Relaxed structures: Fm-3m Ag(111) on R-3m Ba3P2O8(0001)

4 cells of Ag(111) on 1 of Ba3P2O8(0001), with [01-1] along [1-210]; the film is strained by −3.4% and −3.4% in the plane and +2.9% along its normal. The learned potential PET-MAD placed the film on the substrate, for up to three pairs of terminations. DFT then relaxed up to 6 Å on each side of the interface, with the rest of the substrate held and the rest of the film rigid, and the same atoms of each slab alone.

The interface (20 Ag, 9 Ba, 24 O and 6 P atoms), relaxed in r2SCAN+rVV10:
59
Lattice="5.575 0 0 -2.7875 4.8281 0 0 0 44.8" pbc="T T F"
Ba -2.787 4.827 6.604
O 2.78 0.162 7.03
O 1.535 2.341 7.037
O 4.044 2.331 7.038
P 2.786 1.609 7.573
O 2.785 1.602 9.116
Ba 0.001 3.222 9.074
O -2.787 4.827 9.128
P 0 0 10.668
O 0 1.455 11.19
O -1.528 4.101 11.19
O 1.528 4.101 11.19
Ba 2.787 1.609 11.73
Ba 0 3.219 13.456
O 1.26 0.727 13.996
O 4.315 0.727 13.996
O 2.788 3.373 13.996
P 0 0 14.526
O 0 0 16.061
Ba 2.787 1.609 16.077
O 0 3.219 16.093
P 0 3.219 17.627
O -1.26 2.491 18.157
O 1.26 2.491 18.157
O 0 4.673 18.157
Ba 0 0 18.698
Ba 2.787 1.609 20.423
O -0.001 1.759 20.952
O -1.266 3.95 20.954
O 1.264 3.95 20.957
P -0.001 3.219 21.468
O -0.004 3.215 23.006
Ba 0 0.005 23.094
O 2.781 1.605 23.09
P 2.785 1.611 24.634
O 1.527 0.886 25.173
O 4.043 0.885 25.168
O 2.785 3.065 25.165
Ba -0.003 3.221 25.523
Ag 1.371 0.815 28.399
Ag 4.163 0.815 28.402
Ag 2.768 3.234 28.404
Ag -0.02 3.231 28.697
Ag 2.762 1.624 30.847
Ag -0.024 1.607 30.938
Ag -1.432 4.045 30.937
Ag 1.384 4.046 30.939
Ag 2.777 0.006 33.316
Ag 5.565 0.006 33.316
Ag 1.383 2.42 33.316
Ag 4.171 2.42 33.316
Ag 1.388 0.81 35.728
Ag 4.176 0.81 35.728
Ag -0.006 3.224 35.728
Ag 2.782 3.224 35.728
Ag -0.007 1.615 38.167
Ag 2.781 1.615 38.167
Ag -1.401 4.029 38.167
Ag 1.387 4.029 38.167

The slab of R-3m Ba3P2O8(0001) alone (9 Ba, 24 O and 6 P atoms), relaxed in r2SCAN+rVV10:
39
Lattice="5.575 0 0 -2.7875 4.8281 0 0 0 32" pbc="T T F"
Ba -2.787 4.827 6.529
O 2.78 0.162 6.956
O 1.535 2.341 6.963
O 4.044 2.331 6.964
P 2.786 1.609 7.499
O 2.785 1.602 9.042
Ba 0.001 3.222 9
O -2.787 4.827 9.054
P 0 0 10.594
O 0 1.455 11.116
O -1.528 4.101 11.116
O 1.528 4.101 11.116
Ba 2.787 1.609 11.656
Ba 0 3.219 13.382
O 1.26 0.727 13.922
O 4.315 0.727 13.922
O 2.788 3.373 13.922
P 0 0 14.452
O 0 0 15.986
Ba 2.787 1.609 16.003
O 0 3.219 16.019
P 0 3.219 17.553
O -1.26 2.491 18.083
O 1.26 2.491 18.083
O 0 4.673 18.083
Ba 0 0 18.623
Ba 2.787 1.609 20.349
O 0 1.761 20.888
O -1.263 3.948 20.89
O 1.263 3.947 20.89
P 0 3.218 21.408
O 0 3.216 22.95
Ba 0 0.002 23.005
O 2.788 1.606 22.976
P 2.788 1.609 24.519
O 1.532 0.886 25.06
O 4.043 0.885 25.06
O 2.788 3.059 25.056
Ba 0 3.219 25.467

The strained slab of Fm-3m Ag(111) alone (20 Ag atoms), relaxed in r2SCAN+rVV10:
20
Lattice="5.575 0 0 -2.7875 4.8281 0 0 0 23.04" pbc="T T F"
Ag 1.363 0.824 6.668
Ag 4.15 0.824 6.668
Ag -0.031 3.238 6.668
Ag 2.756 3.238 6.668
Ag -0.031 1.629 9.108
Ag 2.756 1.629 9.108
Ag -1.425 4.043 9.108
Ag 1.363 4.043 9.108
Ag 2.755 0.021 11.52
Ag 5.543 0.021 11.52
Ag 1.361 2.436 11.52
Ag 4.149 2.436 11.52
Ag 1.366 0.825 13.932
Ag 4.154 0.825 13.932
Ag -0.028 3.239 13.932
Ag 2.76 3.239 13.932
Ag -0.029 1.631 16.372
Ag 2.759 1.631 16.372
Ag -1.422 4.045 16.372
Ag 1.365 4.045 16.372
